Relaxed structures: Fd-3m ZnGa2O4(100) on Fd-3m Si(100)

2 cells of ZnGa2O4(100) on 5 of Si(100), with [010] along [01-3]; the film is strained by +3.2% and +3.2% in the plane and −3.8% along its normal. The learned potential PET-MAD placed the film on the substrate, for up to three pairs of terminations. DFT then relaxed up to 6 Å on each side of the interface, with the rest of the substrate held and the rest of the film rigid, and the same atoms of each slab alone.

The interface (36 Ga, 10 H, 72 O, 85 Si and 18 Zn atoms), relaxed in r2SCAN+rVV10:
221
Lattice="3.8403 7.6806 0 -7.6806 3.8403 0 0 0 56" pbc="T T F"
H -1.918 1.659 6.655
H -5.758 5.5 6.655
H -1.918 5.5 6.655
H 1.923 5.5 6.655
H -1.918 9.34 6.655
H -5.766 3.691 7.805
H -1.926 3.691 7.805
H -5.766 7.531 7.805
H -1.926 7.531 7.805
H 1.915 7.531 7.805
Si -1.92 2.223 8.029
Si -5.761 6.063 8.029
Si -1.92 6.063 8.029
Si 1.92 6.063 8.029
Si -1.92 9.904 8.029
Si -0.001 1.895 9.32
Si -3.842 5.736 9.32
Si -0.001 5.736 9.32
Si -3.842 9.576 9.32
Si -0.001 9.576 9.32
Si -3.84 3.818 10.677
Si 0 3.818 10.677
Si -3.84 7.658 10.677
Si 0 7.658 10.677
Si -3.84 11.498 10.677
Si -5.761 3.842 12.033
Si -1.921 3.842 12.033
Si 1.92 3.842 12.033
Si -1.921 7.683 12.033
Si 1.92 7.683 12.033
Si -1.92 1.92 13.387
Si -5.76 5.76 13.387
Si -1.92 5.76 13.387
Si 1.92 5.76 13.387
Si -1.92 9.601 13.387
Si -3.84 1.92 14.745
Si 0 1.92 14.745
Si -3.84 5.76 14.745
Si 0 5.76 14.745
Si -3.84 9.601 14.745
Si 0 0 16.103
Si -3.84 3.84 16.103
Si 0 3.84 16.103
Si -3.84 7.681 16.103
Si 0 7.681 16.103
Si -5.76 3.84 17.461
Si -1.92 3.84 17.461
Si 1.92 3.84 17.461
Si -1.92 7.681 17.461
Si 1.92 7.681 17.461
Si -1.92 1.92 18.818
Si -5.76 5.76 18.818
Si -1.92 5.76 18.818
Si 1.92 5.76 18.818
Si -1.92 9.601 18.818
Si -3.84 1.92 20.176
Si 0 1.92 20.176
Si -3.84 5.76 20.176
Si 0 5.76 20.176
Si -3.84 9.601 20.176
Si 0 0 21.534
Si -3.84 3.84 21.534
Si 0 3.84 21.534
Si -3.84 7.681 21.534
Si 0 7.681 21.534
Si -5.76 3.84 22.892
Si -1.92 3.84 22.892
Si 1.92 3.84 22.892
Si -1.92 7.681 22.892
Si 1.92 7.681 22.892
Si -1.92 1.92 24.249
Si -5.76 5.76 24.249
Si -1.92 5.76 24.249
Si 1.92 5.76 24.249
Si -1.92 9.601 24.249
Si 0.007 2.011 25.55
Si -3.82 5.728 25.634
Si -0.021 5.815 25.636
Si -3.841 9.503 25.565
Si -0.01 9.577 25.655
Si 3.826 7.682 26.672
Si -3.806 3.812 27.02
Si 0.028 3.903 26.978
Si -3.83 7.627 27.029
Si -0.051 7.69 27.102
Si -5.903 3.94 28.099
Si 2.071 7.649 28.159
Si -1.85 3.73 28.384
Si 1.925 3.87 28.403
Si -1.999 7.736 28.549
Si -6.497 5.768 29.532
Si -1.31 1.721 29.628
Si 2.67 5.827 29.573
Si -2.52 9.877 29.572
Si -1.946 5.642 29.723
O -3.139 5.12 30.799
O -0.648 5.739 30.775
O -2.104 1.171 30.987
O -5.752 2.882 31.005
Ga -4.998 4.732 31.048
Ga 1.036 6.651 31.091
Zn -3.533 10.417 32.192
Zn -1.659 4.736 32.261
Ga -2.142 1.381 32.917
O -5.029 5.244 32.896
O 0.704 7.151 32.87
O -1.066 3.093 33.047
O 1.824 3.915 32.964
O -0.212 0.57 33.052
O -3.935 2.011 33.076
Ga 0.819 2.308 33.131
O -3.033 8.777 33.114
O -2.203 6.354 33.167
Ga -4.088 7.064 33.177
Ga -1.097 8.096 33.171
Zn 1.277 5.527 34.049
Zn -4.486 3.603 34.071
O -1.93 1.353 34.953
O 0.598 2.207 35.035
Ga -0.221 0.347 35.062
O -6.133 3.169 35.108
Ga -1.171 3.207 35.081
O -2.904 4.238 35.111
O -0.358 5.076 35.105
Ga -2.111 6.119 35.112
O 2.843 6.157 35.106
O -3.886 7.11 35.081
O -1.316 7.969 35.08
Ga -3.08 8.984 35.106
Zn -5.495 6.577 36.124
Zn 0.33 8.52 36.075
O -0.139 0.182 37.029
O -1.218 3.384 37.029
O -2.06 5.942 37.029
O -3.138 9.145 37.029
O -4.098 2.423 37.131
Ga -5.958 3.224 37.079
Ga -3.078 4.183 37.08
O 1.663 4.343 37.131
O -4.94 4.983 37.131
Ga -0.198 5.144 37.079
Ga 2.683 6.104 37.08
O 0.82 6.903 37.131
Zn -0.679 1.784 38.081
Zn -2.599 7.544 38.081
O -5.799 3.282 39.03
O -3.24 4.124 39.031
O -0.038 5.202 39.03
O 2.521 6.044 39.031
O -2.28 1.244 39.132
Ga -4.04 2.262 39.082
O 0.923 2.322 39.132
Ga 1.721 4.182 39.082
Ga -4.998 5.142 39.082
O -4.2 7.004 39.132
Ga 0.762 7.062 39.082
O -0.997 8.082 39.132
Zn -1.639 4.664 40.082
Zn -3.559 10.425 40.082
O -3.98 2.102 41.033
O 1.781 4.022 41.033
O -5.058 5.304 41.032
O 0.702 7.224 41.032
O -0.257 0.503 41.135
Ga -2.118 1.304 41.083
Ga 0.762 2.263 41.084
O -1.1 3.062 41.135
O -2.178 6.264 41.135
Ga -4.038 7.064 41.083
Ga -1.158 8.024 41.084
O -3.02 8.823 41.135
Zn -4.519 3.704 42.085
Zn 1.241 5.624 42.085
O -1.959 1.362 43.034
O 0.601 2.204 43.035
O -3.879 7.122 43.034
O -1.319 7.965 43.035
Ga -0.199 0.342 43.086
O -6.12 3.164 43.136
Ga -1.158 3.222 43.086
O -2.917 4.242 43.136
O -0.36 5.084 43.136
Ga -2.119 6.102 43.086
O 2.843 6.162 43.136
Ga -3.078 8.982 43.086
Zn -5.502 6.652 44.08
Zn 0.258 8.572 44.08
O -0.119 0.174 45.032
O -1.211 3.397 45.042
O -4.975 4.968 45.008
O -2.04 5.935 45.032
O 0.785 6.888 45.008
O -3.131 9.157 45.042
Ga -5.95 3.2 45.085
Ga -3.091 4.166 45.079
Ga -0.19 5.12 45.085
Ga 2.669 6.086 45.079
O -4.112 2.452 45.206
O 1.648 4.372 45.206
Zn -0.556 1.832 46.059
Zn -2.476 7.592 46.059
Ga -5.065 5.259 46.871
Ga 0.695 7.179 46.871
O -2.199 1.207 47.023
O -3.33 4.253 47.007
O 2.431 6.173 47.007
O -4.119 6.967 47.023
O 1.011 2.38 47.117
O -5.845 3.368 47.116
O -0.085 5.288 47.116
O -0.909 8.14 47.117
Ga -4.071 2.296 47.276
Ga 1.689 4.217 47.276
Zn -1.857 5.201 47.958
Zn -3.777 10.961 47.958
Ga -1.978 1.398 48.94
Ga -3.898 7.158 48.94
O -3.433 2.364 49.058
O -5.353 8.125 49.058
O -0.639 0.401 49.393
O -2.559 6.162 49.393

The strained slab of Fd-3m ZnGa2O4(100) alone (36 Ga, 72 O and 18 Zn atoms), relaxed in r2SCAN+rVV10:
126
Lattice="3.8403 7.6806 0 -7.6806 3.8403 0 0 0 32" pbc="T T F"
O -0.195 5.621 6.68
O -1.844 9.894 6.894
O -3.099 4.125 6.977
O 1.174 8.776 7.016
Ga -3.97 2.636 7.137
Ga 0.539 7.087 7.144
Zn -1.561 4.785 7.715
Zn -3.021 10.58 8.134
Ga -2.092 1.328 8.935
O -0.192 0.474 8.975
O -0.998 3.008 8.995
O 1.841 3.985 8.975
O -5.11 5.372 9.008
O -2.198 6.384 9.046
O 0.626 7.239 9.043
O -3.98 2.088 9.096
Ga 0.86 2.349 9.137
Ga -4.112 7.015 9.149
Ga -1.199 8.136 9.229
O -3.057 8.816 9.152
Zn -4.521 3.8 10.007
Zn 1.248 5.55 9.981
O -1.929 1.343 10.914
Ga -0.206 0.334 11.008
O 0.571 2.196 11.035
Ga -1.17 3.219 10.995
Ga -2.109 6.095 11.025
O -6.141 3.177 11.068
O -2.903 4.241 11.062
O -0.37 5.076 11.062
O 2.816 6.166 11.078
O -3.87 7.099 11.063
O -1.341 7.971 11.098
Ga -3.137 8.978 11.073
Zn 0.326 8.519 12.033
Zn -5.499 6.576 12.066
O -0.15 0.182 12.977
Ga -5.968 3.224 13.027
O -1.228 3.384 12.977
Ga -3.088 4.183 13.028
Ga -0.208 5.144 13.027
O -2.07 5.942 12.977
Ga 2.672 6.104 13.028
O -3.148 9.145 12.977
O -4.108 2.423 13.08
O 1.653 4.343 13.08
O -4.95 4.983 13.079
O 0.81 6.903 13.079
Zn -0.689 1.784 14.029
Zn -2.609 7.544 14.029
Ga -4.05 2.262 15.03
O -5.809 3.282 14.978
O -3.25 4.124 14.979
Ga 1.711 4.182 15.03
Ga -5.009 5.142 15.03
O -0.049 5.202 14.978
O 2.511 6.044 14.979
Ga 0.752 7.062 15.03
O -2.29 1.244 15.08
O 0.913 2.322 15.08
O -4.211 7.004 15.08
O -1.007 8.082 15.08
Zn -1.649 4.664 16.031
Zn -3.569 10.425 16.031
Ga -2.128 1.304 17.031
O -3.99 2.102 16.981
Ga 0.752 2.263 17.032
O 1.77 4.022 16.981
O -5.068 5.304 16.981
Ga -4.048 7.064 17.031
O 0.692 7.225 16.981
Ga -1.168 8.024 17.032
O -0.268 0.503 17.083
O -1.11 3.062 17.083
O -2.188 6.263 17.083
O -3.03 8.823 17.083
Zn -4.529 3.704 18.033
Zn 1.231 5.624 18.033
Ga -0.209 0.342 19.034
O -1.969 1.362 18.982
O 0.59 2.204 18.983
Ga -1.168 3.222 19.034
Ga -2.13 6.103 19.034
O -3.889 7.122 18.982
O -1.33 7.965 18.983
Ga -3.088 8.982 19.034
O -6.131 3.164 19.084
O -2.928 4.242 19.084
O -0.37 5.084 19.084
O 2.833 6.162 19.084
Zn -5.512 6.652 20.029
Zn 0.248 8.572 20.029
O -0.13 0.174 20.98
Ga -5.961 3.2 21.033
O -1.221 3.397 20.99
Ga -3.102 4.166 21.027
O -4.985 4.968 20.956
Ga -0.2 5.12 21.033
O -2.05 5.935 20.98
Ga 2.659 6.086 21.027
O 0.775 6.888 20.956
O -3.141 9.157 20.99
O -4.123 2.452 21.154
O 1.638 4.372 21.154
Zn -0.566 1.832 22.008
Zn -2.486 7.592 22.008
Ga -5.075 5.259 22.82
Ga 0.685 7.179 22.82
O -2.209 1.207 22.971
O -3.34 4.253 22.955
O 2.421 6.173 22.955
O -4.129 6.967 22.971
O 1.001 2.38 23.065
O -5.856 3.368 23.064
O -0.095 5.288 23.064
O -0.919 8.14 23.065
Ga -4.081 2.296 23.224
Ga 1.679 4.217 23.224
Zn -1.867 5.201 23.907
Zn -3.787 10.961 23.907
Ga -1.988 1.398 24.888
Ga -3.908 7.158 24.888
O -3.443 2.364 25.006
O -5.363 8.125 25.006
O -0.649 0.401 25.341
O -2.569 6.162 25.341

The strained slab of Fd-3m ZnGa2O4(100) alone (36 Ga, 72 O and 18 Zn atoms), relaxed in r2SCAN+rVV10:
126
Lattice="3.8403 7.6806 0 -7.6806 3.8403 0 0 0 32" pbc="T T F"
O -2.654 3.773 6.763
O -4.572 9.535 6.763
O -4.542 6.457 6.876
O 1.216 8.376 6.878
Ga -3.383 5.256 7.182
Ga 2.377 7.176 7.183
Zn -2.861 2.263 7.831
Zn -4.78 8.023 7.831
O -2.273 5.707 8.852
O 3.488 7.627 8.853
O -1.207 2.785 9.046
O 1.222 3.645 9.008
O -5.555 4.523 8.96
O 0.205 6.443 8.961
O -3.127 8.546 9.046
O -0.699 9.405 9.008
Ga 0.526 1.742 9.086
Ga -0.545 4.677 9.066
Ga -1.394 7.502 9.086
Ga -2.465 10.437 9.066
Zn -3.943 5.116 9.991
Zn 1.817 7.037 9.991
O 0.42 1.942 11
Ga -1.452 2.721 10.988
O -3.326 3.534 11.029
Ga 1.42 3.714 10.977
O -0.462 4.481 10.991
O 2.435 5.455 11.029
O -4.4 6.738 11.032
O -1.5 7.702 11
Ga -3.372 8.481 10.988
O 1.36 8.659 11.032
Ga -0.501 9.474 10.977
O -2.383 10.242 10.991
Zn -6.74 4.169 12.021
Zn -0.979 6.09 12.022
O -1.623 2.676 12.939
O 1.579 3.754 12.938
O -3.543 8.436 12.939
O -0.341 9.514 12.938
Ga -3.382 3.694 12.99
O -5.142 4.714 13.041
O -2.583 5.556 13.041
Ga 2.379 5.614 12.99
Ga -4.341 6.574 12.989
O 0.618 6.634 13.041
O 3.178 7.476 13.041
Ga 1.419 8.494 12.989
Zn -0.021 3.215 13.991
Zn -1.941 8.976 13.991
O -3.441 3.856 14.941
O 2.32 5.776 14.941
O -4.283 6.415 14.94
O 1.477 8.335 14.94
O 0.517 1.613 15.041
Ga -5.303 4.655 14.992
O -0.561 4.816 15.042
Ga -2.423 5.614 14.992
Ga 0.458 6.576 14.992
O -1.403 7.374 15.041
Ga 3.337 7.535 14.992
O -2.481 10.577 15.042
Zn -2.901 2.255 15.992
Zn -4.821 8.015 15.992
O -5.463 4.596 16.942
O -2.261 5.674 16.942
O 0.297 6.516 16.942
O 3.5 7.594 16.942
Ga 0.459 1.774 16.993
O -1.302 2.793 17.045
O 1.258 3.636 17.044
Ga -0.501 4.654 16.992
Ga -1.462 7.534 16.993
O -3.222 8.554 17.045
O -0.662 9.396 17.044
Ga -2.421 10.414 16.992
Zn -3.862 5.135 17.994
Zn 1.899 7.055 17.994
O 0.399 1.935 18.945
O -0.443 4.495 18.944
O -1.521 7.696 18.945
O -2.363 10.255 18.944
Ga -1.463 2.735 18.996
O -3.323 3.533 19.045
Ga 1.417 3.694 18.996
O 2.437 5.454 19.045
O -4.401 6.737 19.046
Ga -3.383 8.496 18.996
O 1.359 8.657 19.046
Ga -0.503 9.455 18.996
Zn -6.743 4.175 19.948
Zn -0.982 6.095 19.948
O -1.625 2.679 20.958
Ga -3.384 3.7 20.993
O 1.581 3.749 20.957
O -5.142 4.708 20.988
O -2.584 5.56 20.987
Ga 2.376 5.62 20.993
Ga -4.343 6.577 21
O 0.619 6.628 20.988
O 3.177 7.48 20.987
O -3.545 8.44 20.958
Ga 1.418 8.497 21
O -0.339 9.509 20.957
Zn 0.001 3.147 21.991
Zn -1.92 8.907 21.991
O -3.467 3.943 22.942
Ga -5.352 4.646 22.906
Ga -2.376 5.636 22.905
O 2.293 5.863 22.942
Ga 0.409 6.567 22.906
Ga 3.384 7.556 22.905
O -4.274 6.372 22.972
O 1.486 8.292 22.972
O 0.543 1.517 23.051
O -1.377 7.278 23.051
O -0.558 4.822 23.152
O -2.478 10.582 23.152
Zn -2.91 2.269 24.089
Zn -4.83 8.029 24.089
Ga -0.168 3.637 24.838
Ga -2.088 9.398 24.838
O -1.643 2.926 25.255
O 1.445 3.924 25.253
O -3.563 8.687 25.255
O -0.475 9.685 25.253
